Relaxed surfaces of YMgCd (P-62m)

Miller indices refer to the conventional cell with roughly a = 7.7 Å, c = 4.5 Å. A slab's termination, or an adsorbate's site, needn't be the most stable one. Unless it was free, the lattice is the bulk crystal's, which may come from another functional.

A (0001) slab (9 Cd, 9 Mg and 9 Y atoms), relaxed in r2SCAN with the first 9 atoms held:
27
Lattice="7.4352 0 0 -3.7176 6.4391 0 0 0 27.0684" pbc="T T F"
Mg 1.781 0 12.357
Mg -0.891 1.542 12.357
Cd 3.718 2.146 12.357
Cd 0 4.293 12.357
Mg 2.827 4.897 12.357
Cd 0 0 14.711
Y 4.285 0 14.711
Y 1.575 2.728 14.711
Y -2.143 3.711 14.711
Mg 1.796 0 7.753
Mg -0.898 1.556 7.753
Cd 3.718 2.146 7.774
Cd 0 4.293 7.774
Mg 2.819 4.883 7.753
Y 4.292 0 10.028
Y 1.572 2.722 10.028
Y -2.146 3.717 10.028
Cd 0 0 10.052
Mg 1.771 0 17.045
Mg -0.885 1.534 17.045
Cd 3.718 2.146 17.038
Cd 0 4.293 17.038
Mg 2.832 4.905 17.045
Y 4.307 0 19.201
Y 1.564 2.709 19.201
Y -2.154 3.73 19.201
Cd 0 0 19.535

A (10-11) slab (9 Cd, 9 Mg and 9 Y atoms), relaxed in r2SCAN with the first 9 atoms held:
27
Lattice="7.4352 0 0 3.7176 7.9763 0 0 0 26.0801" pbc="T T F"
Mg 2.827 5.342 11.45
Cd 7.435 4.854 11.807
Cd 0 0 12.44
Y 4.285 0 12.44
Cd 3.718 3.122 13.073
Mg 6.545 2.634 13.43
Y 5.293 5.774 14.05
Mg 1.781 1.389 14.34
Y 9.01 4.981 14.63
Mg 2.901 2.932 7.876
Cd 7.374 2.36 8.125
Cd 4.014 5.443 8.524
Y 8.03 5.386 8.834
Cd 3.701 0.547 9.309
Mg 10.232 7.925 9.591
Y 5.263 3.106 10.298
Mg 5.525 6.694 10.598
Y 1.54 2.235 10.865
Mg 6.574 0.114 15.208
Cd 7.452 7.63 15.529
Y 4.278 2.78 16.171
Cd 7.365 2.733 16.347
Cd 3.767 5.884 16.951
Mg 6.582 5.366 17.291
Y 1.64 0.542 17.599
Mg 9.294 4.069 18.048
Y 9.047 7.755 18.109

A (11-22) slab (18 Cd, 18 Mg and 18 Y atoms), relaxed in r2SCAN with the first 21 atoms held:
54
Lattice="8.8001 0 0 0 12.8781 0 0 0 27.2318" pbc="T T F"
Cd 2.518 0 11.627
Cd 6.918 2.146 11.627
Cd 6.918 10.732 11.627
Y 2.039 6.439 11.931
Y 1.187 2.728 12.47
Y 1.187 10.15 12.47
Mg 5.413 6.439 12.58
Mg 4.53 1.542 13.14
Mg 4.53 11.336 13.14
Cd 3.777 4.293 13.616
Cd 8.177 6.439 13.616
Cd 3.777 8.585 13.616
Y 7.698 0 13.919
Y 6.846 3.711 14.458
Y 6.846 9.167 14.458
Mg 2.272 0 14.569
Mg 1.389 4.897 15.128
Mg 1.389 7.982 15.128
Cd 5.036 0 15.605
Cd 0.636 2.146 15.605
Cd 0.636 10.732 15.605
Cd 8.371 0 8.001
Y 8.444 6.439 8.32
Y 7.431 2.903 8.701
Mg 3.079 6.439 8.729
Y 7.431 9.976 8.701
Mg 2.036 1.546 9.077
Mg 2.036 11.333 9.077
Cd 5.731 6.439 9.538
Cd 1.334 4.242 9.572
Cd 1.334 8.637 9.572
Y 5.23 0 9.972
Y 4.351 3.744 10.558
Y 4.351 9.134 10.558
Mg 8.602 0 10.762
Mg 7.708 4.898 11.203
Mg 7.708 7.98 11.203
Y 4.494 6.439 15.899
Y 3.645 2.719 16.399
Y 3.645 10.159 16.399
Mg 7.842 6.439 16.57
Mg 7.012 1.515 17.17
Mg 7.012 11.363 17.17
Cd 6.143 4.269 17.537
Cd 6.143 8.609 17.537
Cd 1.755 6.439 17.597
Y 1.306 0 17.756
Y 0.465 3.762 18.225
Y 0.465 9.116 18.225
Mg 4.651 0 18.468
Mg 3.69 4.892 18.923
Mg 3.69 7.986 18.923
Cd 2.954 2.124 19.396
Cd 2.954 10.755 19.396
